Relaxed structures from a DFT study of these cases:
- an O vacancy with added S near the interface of SiO2 on Si3N4
- an O vacancy near the interface of SiO2 on Si3N4

They can include metastable forms and reference structures, such as a clean host or a free molecule. Learned potentials proposed many of the starting structures, and made any amorphous part.

A periodic cell (H11N81O74SSi97), relaxed in HSE06:
264
Lattice="11.3 0 0 0 11.3 0 0.0291 0.0511 25.4063" pbc="T T T"
O 6.304 10.149 0.144
Si 6.866 8.629 0.246
Si 3.216 9.734 0.314
O 10.496 10.59 0.329
O 9.023 5.892 0.353
N 1.794 6.479 0.354
N 10.719 7.873 0.439
Si 9.635 2.26 0.7
O 5.002 5.923 0.79
N 4.193 8.372 0.817
N 1.678 9.272 0.884
O 11.082 2.958 0.956
Si 1.153 2.035 1.064
Si 6.136 4.801 1.08
N 3.78 11.149 1.094
N 8.3 3.101 1.297
Si 3.484 3.84 1.33
Si 5.511 10.914 1.29
Si 10.013 6.616 1.409
N 6.272 1.041 1.626
O 2.558 2.552 1.678
N 5.094 3.518 1.724
N 9.268 0.879 1.831
N 6.627 7.967 1.831
Si 10.624 11.134 1.886
N 11.21 5.514 2.009
Si 1.529 6.14 1.975
Si 7.778 1.602 2.082
N 0.682 0.889 2.215
N 2.721 4.97 2.343
N 7.117 5.287 2.427
Si 5.034 8.421 2.378
Si 1.306 9.199 2.58
Si 5.522 2.162 2.725
Si 8.038 3.899 2.808
N 5.207 10.06 2.805
N 9.152 7.109 2.895
H 10.274 9.062 2.945
N 10.986 9.779 2.856
Si 3.759 11.025 2.888
Si 7.397 6.926 2.953
N 1.478 7.549 3.084
N 7.078 2.552 3.417
Si 10.985 4.62 3.459
H 3.623 6.894 3.473
N 2.386 10.188 3.515
N 4.31 1.271 3.634
N 0.88 3.425 3.742
N 9.495 3.849 3.741
N 4.406 7.489 3.69
Si 0.713 1.694 3.828
Si 2.383 4.24 3.85
H 9.736 1.879 4.103
N 10.47 1.281 4.447
Si 9.656 6.716 4.531
N 11.163 5.998 4.645
N 6.826 7.378 4.578
N 2.415 5.665 4.735
Si 1.346 6.918 4.728
N 1.963 1.141 4.903
N 3.433 3.523 4.996
Si 3.527 1.86 5.107
N 8.439 5.554 5.11
Si 1.895 10.716 5.101
H 7.423 2.463 5.201
Si 5.245 7.203 5.158
Si 9.035 4.022 5.459
N 0.328 10.407 5.672
Si 10.288 0.305 5.777
N 9.266 7.776 5.844
Si 7.787 6.847 5.919
N 8.068 2.712 5.96
Si 3.312 4.986 5.961
N 4.871 5.662 6.019
N 1.863 7.693 6.215
N 3.074 10.139 6.238
N 8.926 10.675 6.267
H 10.85 5.007 6.367
H 5.553 10.662 6.429
N 5.066 8.271 6.552
N 4.181 1.528 6.682
N 10.178 4.307 6.656
Si 3.359 8.521 6.796
Si 9.298 9.08 6.893
Si 4.28 11.127 6.972
N 10.733 0.847 7.315
N 2.291 5.166 7.375
Si 5.795 5.269 7.432
N 7.004 6.552 7.393
Si 0.352 10.632 7.379
Si 7.473 2.49 7.549
N 6.067 3.541 7.651
Si 1.841 6.789 7.745
N 7.696 9.159 7.73
Si 7.981 10.894 7.735
Si 6.33 8.133 7.845
N 6.798 0.869 7.91
N 10.763 9.275 7.953
N 1.63 0.197 8.135
Si 4.685 2.54 8.086
Si 10.265 3.793 8.245
N 0.598 3.152 8.269
N 3.173 7.694 8.327
Si 0.537 1.488 8.41
N 8.933 2.719 8.502
Si 1.97 4.059 8.632
N 4.215 10.84 8.698
N 3.278 3.084 8.879
N 4.91 5.543 8.851
N 0.6 6.946 8.946
Si 5.668 0.364 9.229
N 8.885 11.161 9.167
Si 0.249 8.598 9.305
Si 4.307 7.018 9.439
Si 2.591 10.97 9.429
N 5.629 8.144 9.46
Si 9.409 1.457 9.569
N 10.241 4.854 9.592
H 5.284 4.985 9.608
N 5.099 1.849 9.705
N 1.692 9.554 9.88
N 11.086 1.266 9.966
H 9.397 4.822 10.143
N 1.731 4.826 10.167
Si 0.269 5.733 10.205
N 6.482 10.641 10.282
Si 3.57 2.291 10.413
N 2.395 0.999 10.643
Si 8.068 11.168 10.658
Si 5.896 9.135 10.835
N 10.913 8.665 10.895
N 8.434 1.567 10.963
N 3.871 6.506 11.033
H 8.814 7.012 11.05
Si 0.657 0.879 11.369
Si 2.954 5.019 11.351
Si 1.171 9.218 11.477
N 3.696 3.47 11.707
N 11.193 6.241 11.843
Si 9.99 7.517 11.77
O 7.081 8.74 11.91
N 4.497 9.187 11.909
N 8.776 10.739 12.19
Si 3.774 7.652 12.316
N 0.903 10.684 12.281
N 2.048 8.025 12.411
Si 9.117 1.159 12.454
N 10.788 1.647 12.574
O 2.26 5.414 12.78
O 5.592 4.766 12.918
Si 1.178 6.609 12.934
Si 7.527 9.922 12.986
N 6.205 11.065 13.011
Si 4.565 3.52 13.25
N 9.622 8.145 13.321
Si 4.719 10.266 13.284
H 10.211 8.941 13.539
O 5.567 2.306 13.568
S 3.323 0.467 13.716
O 8.14 1.608 13.685
N 4.659 7.063 13.746
Si 6.597 1.149 13.947
Si 6.008 5.971 13.908
O 7.457 6.753 13.894
Si 1.476 10.78 13.88
Si 0.032 1.927 14.152
O 1.246 2.981 14.151
O 0.858 6.855 14.517
Si 8.429 7.925 14.526
O 3.626 3.678 14.617
N 7.622 9.441 14.645
O 0.548 0.488 14.707
O 1.409 9.408 14.679
N 4.908 9.544 14.859
O 10.263 2.402 15.248
Si 4.536 7.935 15.227
O 6.188 5.164 15.312
Si 2.251 3.243 15.404
O 6.447 0.532 15.454
Si 1.519 8.008 15.463
Si 6.331 10.196 15.612
O 3.058 7.694 15.809
O 9.126 7.734 15.966
O 2.361 1.837 16.251
O 5.631 7.399 16.323
O 1.509 4.328 16.417
Si 6.322 5.966 16.704
Si 10.236 2.061 16.828
O 10.5 5.768 16.838
O 0.83 8.199 16.901
O 8.738 1.611 17.145
Si 9.296 6.763 17.243
O 6.165 9.965 17.22
O 0.039 0.984 17.291
O 7.814 6.084 17.327
Si 1.642 0.886 17.397
Si 0.233 4.664 17.412
O 1.919 10.566 17.492
O 10.606 3.377 17.657
O 5.456 5.126 17.735
Si 1.2 9.231 18.11
O 4.659 2.799 18.378
Si 7.962 1.799 18.538
O 7.254 3.252 18.603
Si 5.834 10.771 18.595
O 4.379 0.164 18.735
O 6.836 0.7 18.678
O 2.248 1.555 18.744
Si 5.782 3.913 18.734
O 9.647 7.479 18.668
O 11.07 9.666 18.733
O 0.668 5.14 18.881
Si 3.817 1.635 19.128
O 2.088 8.403 19.21
Si 9.959 8.818 19.551
O 9.039 1.488 19.693
O 8.544 9.552 19.772
O 6.026 9.844 19.915
O 5.727 4.633 20.17
O 3.833 6.571 20.226
Si 0.756 4.977 20.486
Si 2.502 7.475 20.493
O 3.918 2.095 20.673
O 1.849 3.81 20.718
Si 7.355 9.84 20.847
O 1.317 6.442 20.945
Si 4.834 5.613 21.088
O 10.587 8.732 21.057
Si 8.964 0.984 21.226
O 10.662 4.54 21.253
Si 3.135 3.235 21.508
O 7.659 11.323 21.479
O 10.227 0.05 21.596
O 2.875 8.463 21.732
O 8.97 2.403 22.011
O 3.996 4.532 21.964
O 5.792 6.525 21.988
O 7.243 8.714 22.006
Si 10.825 9.949 22.135
Si 10.043 3.555 22.431
O 1.102 10.256 22.365
O 2.654 2.461 22.816
Si 6.802 7.406 22.878
O 11.283 2.696 22.986
Si 2.177 9.212 22.972
O 8.088 6.501 23.282
O 10.121 9.463 23.502
Si 1.401 2.948 23.678
O 9.32 4.338 23.655
O 1.451 4.625 23.752
O 1.269 8.153 23.802
O 3.671 6.55 24.015
O 3.207 9.838 24.069
Si 8.336 5.367 24.426
N 6.106 7.791 24.396
Si 2.536 5.509 24.588
H 9.547 1.837 24.731
O 1.489 1.899 24.909
O 6.93 4.769 25.017
Si 4.703 7.168 25.14
Si 9.956 9.27 25.092
O 3.35 4.243 25.189
Si 1.074 7.996 25.393
O 8.439 8.884 25.36

A periodic cell (H11N81O74SSi97, charge +1, net moment 1 μB), relaxed in HSE06:
264
Lattice="11.3 0 0 0 11.3 0 0.0291 0.0511 25.4063" pbc="T T T"
O 6.311 10.134 0.148
Si 6.873 8.615 0.245
N 1.806 6.476 0.349
Si 3.216 9.725 0.311
O 10.5 10.579 0.322
O 9.017 5.881 0.37
N 10.723 7.867 0.446
Si 9.653 2.236 0.682
O 5 5.925 0.802
N 4.2 8.365 0.824
N 1.679 9.266 0.886
O 11.08 2.958 0.969
Si 1.153 2.033 1.065
Si 6.122 4.793 1.067
N 3.778 11.137 1.099
N 8.299 3.065 1.249
Si 3.484 3.831 1.325
Si 5.504 10.895 1.284
Si 10.027 6.604 1.401
N 6.26 1.026 1.611
O 2.554 2.549 1.689
N 5.094 3.509 1.723
N 6.643 7.961 1.847
N 9.278 0.866 1.853
Si 10.638 11.114 1.87
Si 7.77 1.575 2.045
N 11.228 5.521 2.006
Si 1.552 6.144 1.969
N 0.671 0.892 2.225
N 2.732 4.968 2.342
N 7.123 5.262 2.416
Si 5.041 8.41 2.38
Si 1.317 9.195 2.579
Si 5.521 2.149 2.716
Si 8.04 3.865 2.742
N 5.21 10.048 2.81
Si 7.411 6.896 2.932
N 9.161 7.062 2.929
H 10.282 9.051 2.923
N 10.991 9.772 2.861
Si 3.763 11.016 2.891
N 1.499 7.547 3.082
N 7.094 2.533 3.387
Si 10.995 4.634 3.446
H 3.704 6.826 3.477
N 2.387 10.187 3.519
N 4.314 1.264 3.636
N 9.477 3.893 3.702
N 4.455 7.462 3.703
H 9.705 1.486 3.829
Si 0.708 1.706 3.834
N 0.879 3.439 3.753
Si 2.394 4.242 3.85
N 10.46 1.335 4.478
Si 9.708 6.749 4.557
N 6.888 7.207 4.607
N 2.448 5.669 4.732
N 11.195 6.002 4.655
Si 1.386 6.926 4.723
N 1.955 1.146 4.908
N 3.434 3.519 4.998
Si 3.527 1.856 5.107
Si 1.897 10.717 5.103
H 7.4 2.38 5.19
Si 5.272 7.149 5.18
N 8.57 5.515 5.313
Si 9.052 3.871 5.392
N 0.332 10.402 5.68
Si 10.294 0.304 5.777
N 8.039 2.649 5.947
N 9.285 7.788 5.868
Si 3.317 4.976 5.969
N 4.882 5.639 6.046
Si 7.829 6.851 6.007
N 1.883 7.704 6.205
N 3.087 10.145 6.235
H 10.904 4.916 6.259
N 8.926 10.682 6.266
N 5.099 8.261 6.535
H 5.557 10.658 6.45
N 10.187 4.276 6.596
N 4.184 1.531 6.681
Si 3.383 8.525 6.782
Si 9.316 9.105 6.917
Si 4.283 11.133 6.982
N 10.741 0.863 7.301
N 2.287 5.178 7.37
N 7.009 6.551 7.443
Si 0.364 10.647 7.383
Si 5.795 5.263 7.469
Si 7.453 2.479 7.555
N 6.065 3.539 7.659
Si 1.853 6.808 7.74
N 7.705 9.162 7.735
Si 7.978 10.904 7.742
N 6.79 0.871 7.916
Si 6.333 8.143 7.869
N 10.77 9.295 7.961
N 1.633 0.223 8.137
Si 4.669 2.542 8.09
N 0.569 3.188 8.223
Si 10.243 3.816 8.252
N 3.194 7.702 8.313
Si 0.533 1.51 8.402
N 8.924 2.737 8.486
Si 1.959 4.078 8.628
N 4.209 10.848 8.705
N 3.252 3.082 8.87
N 4.904 5.542 8.876
N 0.611 6.967 8.937
Si 5.658 0.372 9.243
N 8.889 11.181 9.164
Si 0.257 8.617 9.312
Si 2.586 10.987 9.438
Si 4.305 7.028 9.452
N 5.627 8.155 9.469
Si 9.406 1.478 9.573
N 10.217 4.91 9.553
H 5.268 4.989 9.643
N 5.085 1.861 9.706
N 1.692 9.568 9.88
N 11.089 1.312 9.958
H 9.367 4.902 10.098
N 1.71 4.828 10.162
Si 0.263 5.762 10.198
N 6.485 10.648 10.278
Si 3.557 2.305 10.42
N 2.386 1.014 10.645
Si 8.067 11.182 10.662
N 10.91 8.681 10.892
Si 5.892 9.148 10.85
N 8.43 1.585 10.959
N 3.85 6.519 11.034
H 8.806 7.037 11.037
Si 0.648 0.901 11.376
Si 2.937 5.03 11.355
Si 1.166 9.234 11.482
N 3.685 3.485 11.703
N 11.18 6.257 11.831
Si 9.977 7.538 11.768
O 7.084 8.755 11.912
N 4.49 9.199 11.91
N 8.772 10.759 12.19
Si 3.764 7.665 12.324
N 0.895 10.702 12.277
N 2.037 8.036 12.407
Si 9.109 1.179 12.458
N 10.781 1.667 12.571
O 2.237 5.422 12.777
O 5.577 4.781 12.913
Si 1.162 6.623 12.935
Si 7.526 9.937 12.993
N 6.201 11.077 13.007
Si 4.556 3.534 13.255
N 9.61 8.159 13.317
Si 4.714 10.278 13.292
H 10.209 8.944 13.549
O 5.559 2.317 13.558
S 3.316 0.48 13.711
O 8.13 1.625 13.683
N 4.646 7.074 13.746
Si 6.587 1.162 13.948
Si 5.998 5.982 13.909
O 7.445 6.768 13.89
Si 1.469 10.794 13.882
Si 0.024 1.942 14.156
O 1.24 2.99 14.151
O 0.842 6.87 14.513
Si 8.419 7.933 14.529
O 3.616 3.688 14.615
N 7.618 9.454 14.648
O 0.534 0.498 14.702
O 1.4 9.417 14.67
N 4.904 9.554 14.861
O 10.251 2.41 15.248
Si 4.526 7.945 15.232
O 6.178 5.172 15.309
Si 2.243 3.25 15.408
O 6.438 0.543 15.453
Si 1.507 8.02 15.464
Si 6.326 10.207 15.619
O 3.046 7.704 15.805
O 9.124 7.739 15.962
O 2.356 1.841 16.247
O 5.622 7.405 16.322
O 1.5 4.333 16.42
Si 6.315 5.971 16.705
Si 10.227 2.066 16.83
O 10.497 5.776 16.84
O 0.818 8.212 16.899
O 8.732 1.607 17.149
Si 9.291 6.768 17.241
O 6.162 9.972 17.224
O 0.035 0.992 17.287
O 7.808 6.092 17.322
Si 1.638 0.893 17.398
Si 0.224 4.668 17.415
O 1.915 10.572 17.492
O 10.593 3.383 17.658
O 5.452 5.13 17.736
Si 1.195 9.239 18.111
O 4.656 2.8 18.377
Si 7.957 1.8 18.542
O 7.252 3.255 18.602
Si 5.828 10.774 18.602
O 4.372 0.165 18.74
O 6.831 0.702 18.689
O 2.244 1.563 18.744
Si 5.778 3.914 18.732
O 9.641 7.487 18.665
O 11.065 9.676 18.736
O 0.66 5.139 18.886
Si 3.813 1.638 19.127
O 2.081 8.404 19.209
Si 9.955 8.823 19.548
O 9.033 1.492 19.699
O 8.541 9.556 19.78
O 6.021 9.843 19.92
O 5.721 4.63 20.171
O 3.833 6.575 20.228
Si 0.751 4.978 20.49
Si 2.498 7.476 20.488
O 3.915 2.097 20.673
O 1.839 3.807 20.731
O 1.317 6.441 20.949
Si 7.349 9.841 20.85
Si 4.83 5.611 21.087
O 10.588 8.734 21.055
Si 8.955 0.984 21.23
O 10.658 4.543 21.266
Si 3.133 3.234 21.508
O 7.652 11.322 21.489
O 10.221 0.053 21.607
O 2.87 8.464 21.73
O 8.962 2.402 22.021
O 3.988 4.535 21.968
O 5.792 6.515 21.997
O 7.241 8.713 22.013
Si 10.82 9.95 22.129
Si 10.04 3.551 22.431
O 1.096 10.26 22.377
O 2.658 2.458 22.821
Si 6.806 7.4 22.873
O 11.277 2.688 22.994
Si 2.174 9.212 22.966
O 8.095 6.5 23.29
O 10.115 9.452 23.497
Si 1.399 2.94 23.672
O 9.324 4.325 23.674
O 1.446 4.617 23.762
O 1.266 8.151 23.802
O 3.677 6.544 24.014
O 3.208 9.825 24.072
Si 8.338 5.361 24.425
N 6.115 7.777 24.403
Si 2.541 5.501 24.578
H 9.591 1.772 24.728
O 1.485 1.895 24.914
O 6.927 4.767 25.018
Si 4.705 7.163 25.136
Si 9.958 9.258 25.081
O 3.359 4.239 25.189
Si 1.078 7.991 25.388
O 8.448 8.873 25.383
